Relaxed structures from a DFT study of interstitial H in amorphous In-Zn oxide (In:Zn = 1:1)

They can include metastable forms and reference structures, such as a clean host or a free molecule. Learned potentials proposed many of the starting structures, and made any amorphous part.

A periodic cell (HIn36O90Zn36, charge +1), relaxed in r2SCAN:
163
Lattice="12.7836 0 0 0 12.7836 0 0 0 12.7836" pbc="T T T"
O 8.158 5.294 0.182
O 5.339 6.981 0.195
O 2.166 3.757 0.323
Zn 8.666 0.666 0.404
In 10.332 5.579 0.401
In 7.548 7.304 0.471
O 10.727 0.963 0.577
Zn 0.915 2.314 0.552
Zn 6.057 2.465 0.554
O 9.703 7.697 0.572
In 4.261 12.526 0.572
Zn 5.584 9.749 0.824
Zn 1.587 10.279 0.762
O 12.176 6.367 0.903
O 7.986 2.608 1.03
O 2.426 6.715 0.979
In 11.644 8.377 1.245
O 10.828 10.411 1.203
Zn 10.597 2.777 1.457
In 1.031 5.153 1.48
O 7.222 9.096 1.547
O 5.463 4.062 1.598
In 8.749 10.507 1.62
In 11.92 12.335 1.588
O 12.476 3.431 1.678
O 2.771 11.447 1.811
O 4.161 8.869 1.85
O 0.752 0.903 1.989
O 3.869 1.28 2.041
O 5.573 11.609 2.038
O 8.587 12.532 2.074
In 7.728 4.473 2.152
Zn 5.076 7.021 2.18
O 0.668 9.246 2.172
O 9.937 4.514 2.267
O 7.018 6.571 2.584
In 3.901 3.281 2.741
In 2.313 7.915 2.726
In 2.366 0.259 3.191
O 1.994 3.856 3.153
O 0.873 6.413 3.348
In 4.233 10.445 3.256
In 5.754 0.503 3.354
O 10.731 1.921 3.506
In 0.141 2.431 3.495
Zn 7.251 8.356 3.521
O 11.095 8.382 3.533
O 11.55 11.784 3.563
O 8.622 10.025 3.723
Zn 12.294 9.989 3.684
In 9.629 0.065 3.792
O 3.938 6.793 3.772
O 5.335 2.409 4.024
O 8.104 4.021 4.177
In 10.175 3.799 4.361
In 11.844 6.679 4.4
O 2.878 9.248 4.423
O 5.75 9.439 4.402
O 4.044 12.308 4.366
O 7.364 12.748 4.555
O 1.302 1.183 4.742
O 12.398 4.063 4.841
Zn 7.164 10.769 4.797
In 1.495 5.122 4.898
Zn 9.7 8.872 4.853
Zn 6.593 3.271 5.147
Zn 8.017 5.862 5.117
Zn 4.362 5.611 5.203
O 10.152 5.823 5.214
Zn 4.463 8.249 5.269
O 8.028 7.821 5.406
O 6.142 5.172 5.476
O 12.755 9.882 5.627
O 3.136 4.257 5.677
Zn 1.889 10.206 5.702
O 9.796 12.445 5.805
O 0.331 6.606 6.073
Zn 11.227 11.064 6.193
Zn 4.087 12.626 6.281
O 10.359 2.923 6.425
In 7.808 0.124 6.675
O 7.185 2.247 6.696
O 10.174 9.463 6.742
O 7.415 10.787 6.729
O 2.327 11.786 6.676
In 1.3 0.866 6.829
Zn 10.71 1.068 6.791
Zn 12.086 3.817 6.836
O 4.687 7.157 6.887
Zn 0.357 8.368 6.898
O 8.237 5.079 7.123
Zn 9.979 6.047 7.191
O 12.17 12.631 7.18
O 5.726 12.759 7.237
In 8.054 8.901 7.302
O 3.412 1.496 7.37
O 0.827 2.841 7.535
In 6.19 5.632 7.508
O 2.184 9.001 7.517
Zn 5.523 1.923 7.696
In 2.871 3.641 7.663
In 8.709 3.16 7.812
O 5.013 3.927 8.029
O 2.291 5.642 8.047
O 9.218 1.06 8.182
O 11.436 5.126 8.171
O 9.155 7.392 8.347
Zn 2.258 10.777 8.361
Zn 6.058 11.151 8.354
In 3.259 7.449 8.464
Zn 10.59 8.746 8.626
O 12.4 8.069 8.734
In 0.455 6.049 8.906
O 6.729 9.34 8.94
Zn 12.289 12.177 9.017
H 10.715 1.866 9.107
O 4.023 11.381 9.057
O 1.344 0.548 9.201
In 3.505 0.76 9.493
O 6.519 5.995 9.504
Zn 0.72 2.475 9.642
O 5.394 1.655 9.688
O 11.376 2.301 9.671
O 8.874 4.02 9.727
O 7.371 11.984 9.736
O 2.872 2.935 9.816
Zn 8.478 6.086 9.757
O 0.816 10.809 9.756
Zn 9.139 0.112 9.897
In 4.928 3.786 10.106
Zn 6.158 7.797 10.084
In 11.002 4.375 10.214
O 4.266 8.244 10.185
O 9.827 9.67 10.176
O 0.381 4.425 10.301
O 1.767 7.18 10.259
O 11.027 12.427 10.465
In 0.634 8.873 10.566
In 7.681 10.181 10.82
In 3.928 10.311 10.843
Zn 6.597 0.627 10.854
O 10.147 6.167 10.926
O 3.833 5.267 11.227
In 1.124 12.484 11.243
O 8.476 1.323 11.328
Zn 2.131 4.233 11.264
Zn 9.939 8.035 11.346
O 7.709 8.078 11.294
O 3.197 12.399 11.495
Zn 11.227 1.522 11.568
O 0.444 1.629 11.599
O 6.207 3.677 11.694
In 8.329 3.43 11.756
In 10.829 10.772 11.806
In 3.283 7.259 11.936
O 11.848 8.862 11.879
O 5.673 10.494 11.878
O 2.364 9.383 11.959
O 10.474 3.589 12.172
O 8.773 11.181 12.335
O 5.826 0.777 12.595
Zn 5.202 5.082 12.695
O 0.148 11.441 12.709

A periodic cell (HIn36O90Zn36, charge +1), relaxed in HSE06:
163
Lattice="12.7836 0 0 0 12.7836 0 0 0 12.7836" pbc="T T T"
O 8.151 5.303 0.183
O 5.336 6.988 0.187
O 2.14 3.771 0.322
Zn 8.684 0.693 0.426
In 10.323 5.585 0.396
Zn 6.071 2.482 0.54
In 7.548 7.314 0.468
O 10.741 0.975 0.584
Zn 0.908 2.317 0.561
O 9.709 7.687 0.567
In 4.231 12.552 0.591
Zn 5.598 9.77 0.835
Zn 1.593 10.273 0.764
O 12.166 6.359 0.899
O 7.988 2.626 1.023
O 2.424 6.723 0.972
In 11.653 8.366 1.227
O 10.842 10.396 1.192
Zn 10.617 2.799 1.451
In 1.029 5.16 1.474
O 7.242 9.108 1.53
O 5.457 4.068 1.585
In 8.777 10.499 1.618
In 11.921 12.331 1.571
O 12.488 3.439 1.701
O 2.757 11.458 1.825
O 4.16 8.882 1.853
O 0.738 0.901 2
O 5.54 11.633 2.044
O 3.832 1.284 2.054
In 7.74 4.487 2.144
O 8.635 12.515 2.075
Zn 5.074 7.029 2.174
O 0.673 9.223 2.162
O 9.935 4.522 2.261
O 7.018 6.583 2.567
In 3.908 3.28 2.718
In 2.32 7.906 2.723
In 2.348 0.262 3.196
O 2.018 3.85 3.153
O 0.875 6.401 3.333
In 4.221 10.449 3.254
In 5.719 0.494 3.384
O 10.731 1.937 3.518
In 0.137 2.425 3.498
Zn 7.258 8.367 3.512
O 11.101 8.372 3.532
O 11.551 11.781 3.533
O 8.622 10.002 3.711
Zn 12.296 9.98 3.67
In 9.659 0.081 3.78
O 3.938 6.797 3.776
O 5.343 2.413 3.993
O 8.108 4.042 4.165
In 10.176 3.81 4.357
In 11.857 6.684 4.388
O 2.874 9.258 4.413
O 5.746 9.453 4.391
O 4.021 12.306 4.371
O 7.347 12.748 4.543
O 1.285 1.172 4.743
O 12.407 4.045 4.842
Zn 7.179 10.766 4.793
In 1.486 5.106 4.871
Zn 9.702 8.862 4.851
Zn 6.599 3.273 5.13
Zn 8.012 5.862 5.139
Zn 4.352 5.63 5.236
O 10.176 5.819 5.203
Zn 4.462 8.258 5.255
O 8.032 7.823 5.416
O 6.133 5.162 5.498
O 12.757 9.88 5.618
O 3.109 4.292 5.711
Zn 1.886 10.203 5.708
O 9.79 12.462 5.781
O 0.344 6.607 6.036
Zn 11.233 11.073 6.193
Zn 4.073 12.623 6.294
O 10.357 2.928 6.427
In 7.798 0.132 6.646
O 7.174 2.249 6.697
O 10.18 9.477 6.741
O 7.438 10.797 6.726
O 2.313 11.789 6.686
In 1.294 0.865 6.826
Zn 10.694 1.065 6.798
Zn 12.09 3.815 6.84
O 4.67 7.144 6.88
Zn 0.369 8.351 6.892
O 8.238 5.074 7.131
Zn 9.994 6.034 7.183
O 12.165 12.638 7.19
O 5.728 12.753 7.231
In 8.074 8.912 7.299
O 3.401 1.495 7.38
O 0.829 2.825 7.542
In 6.18 5.61 7.516
O 2.189 8.995 7.52
Zn 5.518 1.914 7.711
In 2.857 3.646 7.675
In 8.707 3.155 7.799
O 4.997 3.924 8.061
O 2.282 5.642 8.094
O 9.196 1.057 8.171
O 11.456 5.128 8.18
O 9.176 7.398 8.321
Zn 2.257 10.771 8.367
Zn 6.087 11.161 8.361
In 3.256 7.444 8.46
Zn 10.605 8.742 8.622
O 12.419 8.061 8.737
In 0.455 6.05 8.946
O 6.758 9.348 8.929
Zn 12.297 12.178 9.028
H 10.708 1.873 9.119
O 4.011 11.377 9.078
O 1.346 0.534 9.217
In 3.49 0.743 9.488
O 6.543 6.031 9.471
O 5.365 1.633 9.698
O 11.369 2.3 9.681
Zn 0.718 2.466 9.652
O 8.884 4.001 9.714
Zn 8.492 6.077 9.717
O 2.857 2.925 9.819
O 0.815 10.803 9.767
O 7.366 11.978 9.765
Zn 9.123 0.124 9.9
In 4.892 3.743 10.124
Zn 6.165 7.815 10.072
In 10.997 4.37 10.216
O 4.258 8.239 10.17
O 9.838 9.657 10.178
O 0.366 4.424 10.313
O 1.76 7.183 10.286
O 11.017 12.416 10.469
In 0.642 8.874 10.574
In 7.69 10.177 10.829
Zn 6.583 0.62 10.879
O 10.142 6.157 10.914
In 3.938 10.305 10.852
O 3.839 5.257 11.224
O 8.462 1.329 11.341
Zn 2.125 4.242 11.267
Zn 9.928 8.024 11.345
O 7.705 8.093 11.304
In 1.137 12.472 11.253
O 3.195 12.392 11.513
Zn 11.239 1.493 11.564
O 0.449 1.607 11.607
In 8.334 3.436 11.749
O 6.219 3.681 11.666
In 10.829 10.756 11.798
In 3.287 7.253 11.931
O 11.86 8.864 11.874
O 5.68 10.47 11.867
O 2.377 9.385 11.952
O 10.463 3.607 12.172
O 8.792 11.155 12.336
O 5.785 0.793 12.605
Zn 5.231 5.093 12.675
O 0.152 11.443 12.709

A periodic cell (In36O90Zn36), relaxed in r2SCAN:
162
Lattice="12.7836 0 0 0 12.7836 0 0 0 12.7836" pbc="T T T"
O 8.143 5.298 0.156
O 5.335 6.995 0.168
Zn 8.71 0.677 0.376
O 2.236 3.725 0.363
In 10.336 5.573 0.351
In 7.552 7.307 0.446
O 10.762 0.977 0.472
Zn 0.937 2.296 0.543
Zn 6.058 2.464 0.523
O 9.707 7.682 0.527
In 4.262 12.5 0.549
Zn 1.586 10.266 0.748
Zn 5.578 9.722 0.797
O 12.175 6.359 0.895
O 7.974 2.603 1.012
O 2.428 6.704 0.959
In 11.642 8.368 1.216
O 10.829 10.394 1.177
Zn 10.621 2.787 1.387
In 1.034 5.145 1.466
O 7.224 9.096 1.528
In 11.898 12.344 1.536
O 12.495 3.43 1.641
O 5.459 4.073 1.55
In 8.752 10.509 1.605
O 4.158 8.861 1.834
O 2.77 11.429 1.801
O 0.74 0.893 1.978
O 3.837 1.256 2.007
O 5.578 11.614 2.028
O 8.68 12.538 2.045
In 7.74 4.472 2.122
O 9.944 4.519 2.243
Zn 5.077 7.011 2.154
O 0.669 9.229 2.155
In 3.851 3.282 2.607
O 7.017 6.57 2.555
In 2.311 7.903 2.711
In 2.345 0.24 3.177
O 1.977 3.852 3.158
In 4.234 10.44 3.238
In 5.716 0.525 3.337
O 0.873 6.399 3.327
O 10.741 1.93 3.441
In 0.14 2.432 3.475
Zn 7.255 8.344 3.501
O 11.086 8.38 3.504
O 11.567 11.784 3.518
O 3.941 6.787 3.746
O 8.621 10.015 3.7
Zn 12.291 9.987 3.658
In 9.668 0.083 3.791
O 5.294 2.444 3.95
O 8.093 4.013 4.146
In 10.164 3.777 4.341
In 11.825 6.661 4.349
O 4.031 12.303 4.348
O 2.879 9.24 4.406
O 5.747 9.425 4.376
O 7.349 12.746 4.5
O 1.291 1.175 4.724
O 12.378 4.051 4.827
Zn 9.704 8.874 4.837
Zn 7.156 10.768 4.754
In 1.467 5.116 4.907
Zn 6.557 3.279 5.094
Zn 8.022 5.849 5.106
Zn 4.349 5.581 5.16
O 10.14 5.81 5.185
Zn 4.463 8.233 5.249
O 6.137 5.187 5.446
O 8.031 7.814 5.379
O 12.742 9.884 5.604
O 3.114 4.27 5.687
Zn 1.878 10.193 5.684
O 9.811 12.478 5.795
O 0.306 6.625 6.021
Zn 11.222 11.086 6.175
Zn 4.066 12.618 6.269
O 10.331 2.897 6.405
In 7.776 0.128 6.611
O 7.14 2.273 6.642
O 2.311 11.783 6.649
O 10.168 9.474 6.719
O 7.399 10.778 6.684
In 1.29 0.87 6.812
Zn 12.049 3.776 6.841
O 4.68 7.158 6.873
Zn 0.342 8.359 6.878
Zn 10.684 1.065 6.969
O 8.235 5.059 7.106
Zn 9.982 6.023 7.169
O 12.171 12.622 7.172
O 5.71 12.752 7.202
O 3.406 1.499 7.35
In 8.047 8.902 7.271
O 0.829 2.846 7.497
In 6.186 5.623 7.483
O 2.17 9.006 7.495
Zn 5.508 1.925 7.662
In 2.845 3.651 7.672
In 8.698 3.121 7.806
O 4.992 3.94 8.01
O 2.249 5.657 8.029
O 9.052 1.005 8.115
O 11.444 5.127 8.146
O 9.152 7.386 8.305
Zn 2.246 10.788 8.341
Zn 6.071 11.165 8.337
In 3.243 7.448 8.439
Zn 10.585 8.739 8.593
O 12.397 8.072 8.719
In 0.432 6.045 8.949
O 6.73 9.343 8.911
O 4.018 11.383 9.03
Zn 12.283 12.237 9.021
O 1.344 0.546 9.175
In 3.49 0.772 9.475
O 6.524 6.002 9.473
O 11.377 2.273 9.605
Zn 0.587 2.46 9.611
O 5.392 1.647 9.653
O 8.821 4.008 9.706
Zn 8.491 6.053 9.707
O 0.819 10.817 9.741
O 7.371 11.976 9.728
O 2.878 2.931 9.807
Zn 9.164 0.195 9.859
In 4.919 3.773 10.083
Zn 6.163 7.798 10.051
In 10.992 4.258 10.161
O 1.772 7.202 10.243
O 4.268 8.242 10.156
O 9.82 9.637 10.156
O 0.401 4.451 10.342
O 11.006 12.377 10.444
In 0.634 8.888 10.546
Zn 6.589 0.613 10.829
In 7.688 10.183 10.796
In 3.93 10.306 10.811
O 10.17 6.123 10.866
O 3.823 5.26 11.211
In 1.136 12.466 11.231
O 8.443 1.321 11.315
Zn 2.136 4.178 11.276
Zn 9.94 7.991 11.293
O 7.699 8.085 11.274
Zn 11.249 1.513 11.423
O 3.206 12.379 11.474
O 0.495 1.603 11.606
In 8.32 3.428 11.733
O 6.202 3.676 11.664
In 10.816 10.744 11.781
In 3.277 7.253 11.909
O 11.848 8.841 11.853
O 2.373 9.379 11.944
O 5.663 10.497 11.868
O 10.439 3.607 12.182
O 8.769 11.165 12.325
O 5.792 0.787 12.559
Zn 5.22 5.097 12.652
O 0.153 11.418 12.692

A periodic cell (HIn36O90Zn36, net moment 1 μB), relaxed in r2SCAN:
163
Lattice="12.7836 0 0 0 12.7836 0 0 0 12.7836" pbc="T T T"
O 8.176 5.276 0.209
O 5.325 7.035 0.215
O 2.158 3.723 0.296
In 10.349 5.583 0.359
Zn 8.633 0.789 0.455
Zn 0.99 2.219 0.53
In 7.555 7.254 0.513
In 4.35 12.319 0.503
O 10.708 1.009 0.567
Zn 5.945 2.486 0.558
O 9.681 7.675 0.55
Zn 5.413 9.265 0.627
Zn 1.52 10.325 0.757
O 12.178 6.381 0.897
O 7.879 2.621 1.031
O 2.499 6.611 1.03
O 10.696 10.428 1.139
In 11.592 8.414 1.235
Zn 10.701 2.826 1.313
In 1.036 5.116 1.468
In 8.558 10.518 1.485
In 11.886 12.341 1.542
O 5.399 4.111 1.616
O 7.124 9.031 1.603
O 12.531 3.381 1.68
O 2.808 11.381 1.796
O 0.765 0.852 1.988
O 3.919 1.246 2.037
O 4.137 8.734 1.955
O 8.512 12.537 2.018
O 5.646 11.587 2.081
In 7.726 4.421 2.167
O 9.971 4.425 2.234
Zn 4.964 6.83 2.229
O 0.612 9.258 2.17
O 6.95 6.486 2.582
In 2.261 7.915 2.706
In 3.92 3.223 2.812
In 2.412 0.216 3.156
O 2.018 3.855 3.15
In 4.286 10.409 3.209
In 5.778 0.481 3.325
O 0.855 6.405 3.323
In 0.242 2.43 3.512
Zn 7.08 8.243 3.53
O 11.078 8.375 3.509
O 11.537 11.741 3.494
Zn 12.283 9.983 3.739
O 8.66 10.23 3.703
In 9.47 12.323 3.796
O 10.933 1.804 3.864
O 3.847 6.713 3.853
O 5.431 2.397 4.02
O 8.166 4.003 4.176
In 10.245 3.792 4.328
In 11.865 6.69 4.409
O 2.848 9.257 4.378
O 5.71 9.364 4.449
O 4.076 12.265 4.351
O 7.344 12.674 4.588
O 1.395 1.164 4.745
Zn 9.64 8.89 4.729
O 12.456 4.11 4.839
Zn 7.06 10.713 4.84
In 1.558 5.164 4.888
Zn 8.079 5.824 5.147
Zn 6.684 3.226 5.179
O 10.168 5.829 5.193
Zn 4.426 5.587 5.289
O 8.025 7.823 5.314
Zn 4.327 8.226 5.302
O 6.215 5.139 5.493
Zn 1.866 10.252 5.626
Zn 11.002 1.147 5.741
O 3.171 4.225 5.658
O 12.735 9.922 5.674
O 9.817 12.362 5.822
O 0.376 6.651 6.05
Zn 4.126 12.663 6.246
O 10.401 2.915 6.393
Zn 11.25 11.072 6.518
O 10.104 9.405 6.612
O 2.366 11.788 6.621
In 7.877 0.088 6.699
O 7.262 2.233 6.736
Zn 12.119 3.775 6.838
O 7.4 10.737 6.751
In 1.339 0.856 6.882
O 4.727 7.109 6.891
Zn 0.425 8.389 6.909
O 12.114 0.116 7.018
O 8.318 5.032 7.175
Zn 10.037 6.038 7.181
O 5.777 12.758 7.197
In 8.036 8.849 7.285
O 3.475 1.498 7.36
O 2.286 8.963 7.406
O 0.881 2.865 7.524
In 6.262 5.572 7.529
Zn 5.568 1.9 7.699
In 2.898 3.626 7.652
In 8.864 3.038 7.841
O 5.041 3.922 8.037
O 2.304 5.64 8.011
O 9.18 0.908 8.247
O 11.466 5.112 8.15
O 9.244 7.426 8.322
H 11.341 10.538 8.251
Zn 2.367 10.757 8.252
Zn 6.005 11.133 8.344
In 3.282 7.429 8.46
Zn 11.179 0.647 8.621
Zn 10.634 8.89 8.564
O 12.418 8.074 8.726
In 0.465 6.034 8.887
O 6.715 9.278 8.922
O 4.107 11.382 9.047
O 1.425 0.555 9.13
In 3.511 0.738 9.527
O 6.582 6.005 9.506
O 11.436 2.286 9.611
Zn 0.696 2.458 9.644
O 5.391 1.662 9.686
O 8.88 3.979 9.728
Zn 8.541 6.031 9.661
O 2.884 2.959 9.81
O 7.243 11.949 9.784
O 1.408 10.6 9.921
Zn 8.99 0.081 10.023
In 4.908 3.764 10.11
Zn 6.106 7.767 10.095
In 11.025 4.289 10.178
O 4.224 8.253 10.194
O 9.751 9.625 10.168
O 0.39 4.46 10.315
O 1.759 7.137 10.252
O 10.939 12.473 10.458
In 0.627 8.816 10.607
In 7.602 10.139 10.775
In 3.652 10.329 10.824
Zn 6.522 0.623 10.884
O 10.152 6.132 10.894
In 0.98 12.415 11.008
Zn 2.12 4.214 11.249
O 3.829 5.278 11.226
Zn 9.914 7.999 11.303
O 8.381 1.351 11.376
O 7.601 8.113 11.368
Zn 11.238 1.503 11.493
O 3.099 12.411 11.497
O 0.45 1.567 11.592
In 8.287 3.452 11.747
O 6.171 3.715 11.711
O 11.788 8.86 11.847
In 10.769 10.786 11.753
In 3.217 7.226 11.934
O 5.362 10.523 12.019
O 2.328 9.221 12.13
O 10.449 3.596 12.165
O 8.676 11.165 12.247
O 5.77 0.797 12.604
O 0.088 11.437 12.633
Zn 5.137 5.102 12.708

A periodic cell (HIn36O90Zn36, net moment 1 μB), relaxed in HSE06:
163
Lattice="12.7836 0 0 0 12.7836 0 0 0 12.7836" pbc="T T T"
O 8.176 5.287 0.199
O 5.329 7.053 0.214
O 2.146 3.734 0.299
In 10.344 5.576 0.357
Zn 8.65 0.838 0.495
Zn 0.989 2.221 0.539
Zn 5.957 2.505 0.545
In 7.566 7.265 0.483
O 9.696 7.669 0.539
In 4.329 12.306 0.523
O 10.716 1.025 0.575
Zn 5.409 9.244 0.633
Zn 1.51 10.325 0.759
O 12.166 6.369 0.897
O 7.881 2.647 1.03
O 2.483 6.625 1.014
O 10.728 10.398 1.142
In 11.611 8.391 1.243
Zn 10.729 2.846 1.318
In 8.604 10.479 1.427
In 1.041 5.125 1.462
O 5.393 4.122 1.608
O 7.144 9.039 1.561
In 11.865 12.355 1.558
O 12.549 3.4 1.692
O 2.779 11.387 1.821
O 0.74 0.854 2.004
O 4.134 8.725 1.981
O 8.573 12.473 1.978
O 3.874 1.247 2.07
O 5.609 11.621 2.135
In 7.74 4.446 2.156
O 9.969 4.44 2.227
Zn 4.992 6.842 2.248
O 0.622 9.235 2.167
O 6.974 6.507 2.565
In 2.275 7.902 2.708
In 3.922 3.222 2.785
In 2.384 0.219 3.168
O 2.038 3.858 3.157
In 4.266 10.41 3.211
O 0.864 6.398 3.311
In 5.704 0.483 3.379
In 0.255 2.456 3.517
Zn 7.129 8.286 3.504
O 11.098 8.353 3.522
O 11.5 11.721 3.49
Zn 12.298 9.97 3.718
O 8.639 10.177 3.69
O 10.964 1.866 3.845
In 9.418 12.24 3.788
O 3.852 6.7 3.861
O 5.419 2.411 4.011
O 8.164 4.018 4.158
In 10.241 3.807 4.321
In 11.881 6.668 4.403
O 2.848 9.254 4.38
O 5.708 9.358 4.428
O 4.028 12.255 4.38
O 7.319 12.663 4.572
O 1.373 1.167 4.75
Zn 9.667 8.88 4.744
O 12.468 4.134 4.84
Zn 7.034 10.707 4.843
In 1.566 5.166 4.871
Zn 8.068 5.826 5.15
Zn 6.69 3.23 5.169
O 10.178 5.824 5.177
Zn 4.419 5.59 5.322
O 8.044 7.825 5.314
Zn 4.339 8.217 5.285
O 6.21 5.135 5.514
Zn 1.891 10.258 5.641
Zn 10.989 1.167 5.697
O 3.148 4.249 5.694
O 12.758 9.931 5.655
O 9.796 12.395 5.784
O 0.397 6.66 6.018
Zn 4.102 12.66 6.279
O 10.396 2.927 6.39
Zn 11.277 11.113 6.417
In 7.863 0.087 6.68
O 7.246 2.22 6.734
O 10.152 9.438 6.654
O 7.428 10.741 6.74
O 2.34 11.798 6.651
Zn 12.123 3.78 6.833
In 1.327 0.866 6.887
O 4.718 7.102 6.897
Zn 0.451 8.382 6.892
O 12.1 0.142 6.995
O 8.306 4.995 7.166
Zn 10.028 5.984 7.167
In 8.062 8.856 7.25
O 5.777 12.739 7.201
O 3.467 1.502 7.381
O 2.292 8.969 7.425
O 0.885 2.867 7.529
In 6.258 5.547 7.542
Zn 5.562 1.88 7.726
In 2.893 3.63 7.668
In 8.854 3.021 7.828
O 2.307 5.644 8.048
O 5.034 3.915 8.072
O 9.159 0.9 8.239
O 11.483 5.119 8.156
H 11.246 10.658 8.23
O 9.213 7.391 8.272
Zn 2.358 10.76 8.275
Zn 6.012 11.141 8.375
In 3.284 7.431 8.459
Zn 10.655 8.753 8.534
Zn 11.162 0.647 8.609
O 12.46 8.061 8.723
In 0.477 6.025 8.912
O 6.766 9.281 8.894
O 1.41 0.557 9.134
O 4.096 11.377 9.074
In 3.487 0.736 9.542
O 6.589 6.042 9.481
O 11.425 2.284 9.613
Zn 0.683 2.457 9.644
O 5.369 1.633 9.709
O 8.884 3.963 9.716
Zn 8.537 6.028 9.652
O 2.875 2.959 9.818
O 7.253 11.92 9.822
O 1.375 10.611 9.936
Zn 8.977 0.116 10.038
In 4.883 3.728 10.131
Zn 6.1 7.797 10.08
O 9.865 9.579 10.14
In 11.019 4.278 10.17
O 4.212 8.271 10.188
O 0.374 4.459 10.323
O 1.761 7.13 10.271
O 10.926 12.464 10.452
In 0.65 8.81 10.606
In 7.805 10.083 10.644
In 3.615 10.349 10.847
Zn 6.496 0.582 10.927
O 10.155 6.117 10.877
In 0.978 12.431 11.018
O 3.834 5.278 11.227
Zn 2.116 4.22 11.254
Zn 10.016 7.976 11.321
O 8.351 1.353 11.402
O 7.589 8.131 11.354
Zn 11.243 1.49 11.491
O 3.063 12.445 11.493
O 0.443 1.57 11.598
In 8.288 3.455 11.736
O 6.182 3.729 11.693
In 10.829 10.78 11.755
In 3.214 7.227 11.93
O 11.836 8.858 11.865
O 2.305 9.214 12.123
O 10.434 3.608 12.161
O 5.178 10.595 12.154
O 8.745 11.091 12.198
O 5.71 0.819 12.623
O 0.074 11.464 12.642
Zn 5.152 5.119 12.697

A periodic cell (HIn36O90Zn36, charge -1), relaxed in r2SCAN:
163
Lattice="12.7836 0 0 0 12.7836 0 0 0 12.7836" pbc="T T T"
O 8.179 5.268 0.205
O 5.308 7.036 0.21
O 2.145 3.732 0.281
In 10.354 5.573 0.356
Zn 8.631 0.791 0.468
Zn 0.986 2.224 0.524
In 7.558 7.249 0.495
O 9.685 7.667 0.528
In 4.359 12.293 0.495
O 10.702 1.016 0.575
Zn 5.927 2.481 0.568
Zn 5.395 9.22 0.605
Zn 1.511 10.324 0.757
O 12.184 6.38 0.883
O 7.864 2.619 1.041
O 2.506 6.608 1.041
O 10.681 10.428 1.134
In 11.587 8.412 1.24
Zn 10.7 2.821 1.332
In 1.038 5.121 1.469
In 8.529 10.522 1.466
In 11.877 12.346 1.542
O 5.383 4.106 1.629
O 7.108 9.02 1.585
O 12.532 3.389 1.68
O 2.808 11.381 1.794
O 0.766 0.856 1.982
O 3.933 1.258 2.044
O 4.126 8.726 1.964
O 8.522 12.534 2.03
O 5.659 11.592 2.096
In 7.721 4.424 2.167
O 9.968 4.429 2.231
Zn 4.949 6.822 2.229
O 0.608 9.264 2.174
O 6.935 6.476 2.554
In 2.252 7.92 2.714
In 3.925 3.221 2.858
In 2.423 0.221 3.144
O 2.022 3.872 3.144
In 4.287 10.41 3.204
In 5.788 0.477 3.334
O 0.845 6.414 3.333
In 0.253 2.439 3.51
Zn 7.068 8.236 3.514
O 11.071 8.366 3.473
O 11.534 11.742 3.486
O 8.631 10.204 3.679
O 10.947 1.83 3.842
Zn 12.265 9.982 3.751
In 9.463 12.264 3.816
O 3.839 6.71 3.862
O 5.443 2.388 4.041
O 8.17 4.008 4.176
In 10.256 3.81 4.331
In 11.87 6.729 4.442
O 2.846 9.263 4.381
O 5.698 9.365 4.444
O 4.08 12.264 4.352
O 7.351 12.661 4.6
O 1.44 1.195 4.728
Zn 9.62 8.863 4.708
O 12.468 4.107 4.85
In 1.556 5.171 4.894
Zn 7.052 10.698 4.851
Zn 6.702 3.219 5.194
Zn 8.076 5.814 5.153
O 10.18 5.837 5.204
Zn 4.423 5.595 5.303
O 7.964 7.783 5.279
Zn 4.325 8.231 5.304
O 6.205 5.119 5.5
O 3.174 4.218 5.647
Zn 1.858 10.26 5.626
Zn 11.007 1.142 5.705
O 12.738 9.91 5.664
O 9.835 12.339 5.839
O 0.394 6.661 6.068
Zn 4.134 12.66 6.249
O 10.389 2.917 6.374
O 10.086 9.301 6.541
Zn 11.25 11.028 6.634
O 2.368 11.799 6.614
In 7.894 0.07 6.711
O 7.274 2.221 6.744
Zn 12.11 3.751 6.842
O 7.407 10.725 6.754
In 1.351 0.882 6.869
O 4.721 7.107 6.891
Zn 0.411 8.413 6.928
O 12.143 0.225 6.981
O 8.32 5.028 7.17
Zn 10.034 6.069 7.197
O 5.786 12.75 7.199
In 8.077 8.825 7.252
O 3.484 1.501 7.362
O 2.285 8.978 7.415
O 0.902 2.896 7.531
In 6.271 5.574 7.53
Zn 5.582 1.887 7.709
In 2.916 3.631 7.651
In 8.878 3.035 7.841
O 5.055 3.917 8.036
O 2.318 5.643 8.009
O 11.457 5.101 8.144
Zn 2.362 10.78 8.248
O 9.188 0.903 8.254
H 11.462 10.658 8.284
Zn 6.01 11.114 8.342
O 9.239 7.421 8.361
In 3.276 7.438 8.461
Zn 10.69 9.01 8.516
Zn 11.198 0.6 8.614
O 12.426 8.046 8.736
In 0.466 6.026 8.866
O 6.733 9.263 8.901
O 4.111 11.388 9.049
O 1.426 0.562 9.13
In 3.512 0.748 9.54
O 6.561 5.992 9.515
O 11.425 2.282 9.589
Zn 0.682 2.459 9.625
O 5.404 1.661 9.694
O 8.867 3.981 9.73
Zn 8.534 6.043 9.667
O 2.902 2.964 9.81
O 7.254 11.934 9.783
O 1.437 10.601 9.937
Zn 8.995 0.096 10.031
In 4.924 3.774 10.11
Zn 6.092 7.772 10.079
In 11.021 4.28 10.168
O 4.215 8.269 10.192
O 9.777 9.603 10.196
O 0.388 4.456 10.302
O 1.765 7.126 10.252
O 10.935 12.494 10.488
In 0.626 8.81 10.585
In 7.703 10.102 10.705
In 3.615 10.341 10.824
Zn 6.521 0.596 10.891
O 10.159 6.108 10.909
In 0.968 12.427 11.005
Zn 2.117 4.213 11.234
O 3.827 5.279 11.226
Zn 9.992 7.978 11.28
O 8.37 1.351 11.387
O 7.556 8.112 11.365
Zn 11.227 1.521 11.493
O 3.08 12.444 11.494
O 0.438 1.58 11.586
O 6.162 3.718 11.729
In 8.279 3.449 11.75
In 10.771 10.788 11.757
In 3.205 7.226 11.932
O 11.815 8.864 11.859
O 2.305 9.208 12.135
O 5.25 10.559 12.091
O 10.446 3.578 12.162
O 8.661 11.171 12.238
O 5.764 0.796 12.605
O 0.088 11.448 12.636
Zn 5.108 5.095 12.725
